Relaxed structures: Fm-3m ScSb(100) on Pnma Sb2Se3(101)

4 cells of ScSb(100) on 1 of Sb2Se3(101), with [011] along [010]; the film is strained by +0.6% and −3.9% in the plane and +0.9% along its normal. The learned potential PET-MAD placed the film on the substrate, for up to three pairs of terminations. DFT then relaxed up to 6 Å on each side of the interface, with the rest of the substrate held and the rest of the film rigid, and the same atoms of each slab alone.

The interface (40 Sb, 16 Sc and 36 Se atoms), relaxed in r2SCAN+rVV10:
92
Lattice="3.9915 0 0 0 16.7098 0 0 0 50.4" pbc="T T F"
Se 2.996 14.915 7.01
Se 0.998 11.791 8.268
Se 0.988 8.284 8.706
Sb 1.002 14.415 8.667
Sb 2.983 6.592 9.167
Se 0.995 4.117 10.131
Sb 2.994 11.035 10.095
Sb 2.987 1.997 10.745
Se 2.996 13.41 11.105
Se 0.995 0.184 11.47
Se 2.987 6.963 11.764
Se 1.001 10.396 12.279
Sb 0.987 5.099 12.51
Se 2.994 2.97 13.14
Sb 0.998 12.845 13.156
Sb 0.998 0.626 14.12
Se 2.994 15.548 14.284
Sb 2.994 9.497 14.621
Se 2.994 12.143 14.998
Se 2.994 6.311 15.193
Se 0.998 9.389 16.414
Se 0.998 3.556 16.608
Sb 0.998 6.202 16.985
Se 0.998 0.151 17.323
Sb 2.994 15.073 17.486
Sb 2.994 2.855 18.45
Se 0.998 12.729 18.466
Sb 2.994 10.597 19.082
Se 2.994 5.293 19.358
Se 0.998 8.777 19.839
Se 2.994 15.53 20.119
Se 0.998 2.304 20.6
Sb 0.998 13.71 20.876
Sb 0.998 4.742 21.507
Se 2.994 11.578 21.491
Sb 0.998 9.234 22.472
Se 2.994 7.446 22.635
Sb 2.994 1.395 22.973
Se 2.994 4.041 23.349
Se 2.994 14.918 23.544
Se 0.998 1.286 24.765
Se 0.998 12.164 24.959
Sb 0.998 14.809 25.336
Se 0.998 8.759 25.674
Sb 2.994 6.971 25.837
Sb 2.994 11.462 26.801
Se 0.999 4.559 26.945
Sb 2.996 2.414 27.659
Se 2.994 13.857 27.881
Se 1 0.592 28.403
Se 2.995 7.441 28.449
Se 0.998 10.813 28.758
Sb 0.999 5.661 29.269
Sb 0.996 13.111 29.928
Se 2.995 3.499 30.042
Sb 1 1.218 31.058
Se 2.996 16.149 31.54
Sb 0.995 9.582 31.599
Se 2.994 11.981 31.628
Se 2.993 7.719 31.803
Sb 1 1.785 34.235
Sb 1 5.847 34.31
Sb 1 14.313 34.287
Sc 2.995 16.372 34.313
Sb 1 10.113 34.404
Sc 2.996 12.29 34.358
Sc 2.995 7.923 34.465
Sc 2.995 3.832 34.574
Sc 1 1.672 37.296
Sc 1 5.878 37.292
Sb 2.995 12.133 37.342
Sc 1 14.241 37.257
Sb 2.995 16.322 37.336
Sb 2.995 3.77 37.415
Sb 2.995 7.961 37.402
Sc 0.999 10.047 37.363
Sb 1 1.688 40.246
Sb 1 5.865 40.246
Sb 1 10.043 40.246
Sb 1 14.22 40.246
Sc 2.997 3.776 40.343
Sc 2.997 7.954 40.343
Sc 2.997 12.131 40.343
Sc 2.997 16.308 40.343
Sc 0.996 1.693 43.085
Sc 0.996 5.87 43.085
Sc 0.996 10.048 43.085
Sc 0.996 14.225 43.085
Sb 2.994 3.779 43.415
Sb 2.994 7.956 43.415
Sb 2.994 12.133 43.415
Sb 2.994 16.311 43.415

The strained slab of Fm-3m ScSb(100) alone (16 Sb and 16 Sc atoms), relaxed in r2SCAN+rVV10:
32
Lattice="3.9915 0 0 0 16.7098 0 0 0 22.4" pbc="T T F"
Sb 0.998 1.7 6.638
Sb 0.998 5.877 6.638
Sb 0.998 10.055 6.638
Sb 0.998 14.232 6.638
Sc 2.993 3.788 6.928
Sc 2.994 7.966 6.928
Sc 2.994 12.143 6.928
Sc 2.993 16.32 6.928
Sc 0.999 1.696 9.656
Sc 0.999 5.874 9.657
Sc 0.999 10.052 9.657
Sc 0.999 14.229 9.657
Sb 2.994 3.785 9.791
Sb 2.994 7.963 9.791
Sb 2.994 12.14 9.79
Sb 2.994 16.317 9.791
Sb 1.001 1.691 12.634
Sb 1.001 5.869 12.634
Sb 1.001 10.046 12.634
Sb 1.001 14.224 12.634
Sc 2.998 3.779 12.73
Sc 2.998 7.957 12.73
Sc 2.998 12.134 12.73
Sc 2.998 16.312 12.73
Sc 0.998 1.696 15.472
Sc 0.998 5.873 15.472
Sc 0.998 10.051 15.472
Sc 0.998 14.228 15.472
Sb 2.995 3.782 15.802
Sb 2.995 7.959 15.802
Sb 2.995 12.137 15.802
Sb 2.995 16.314 15.802
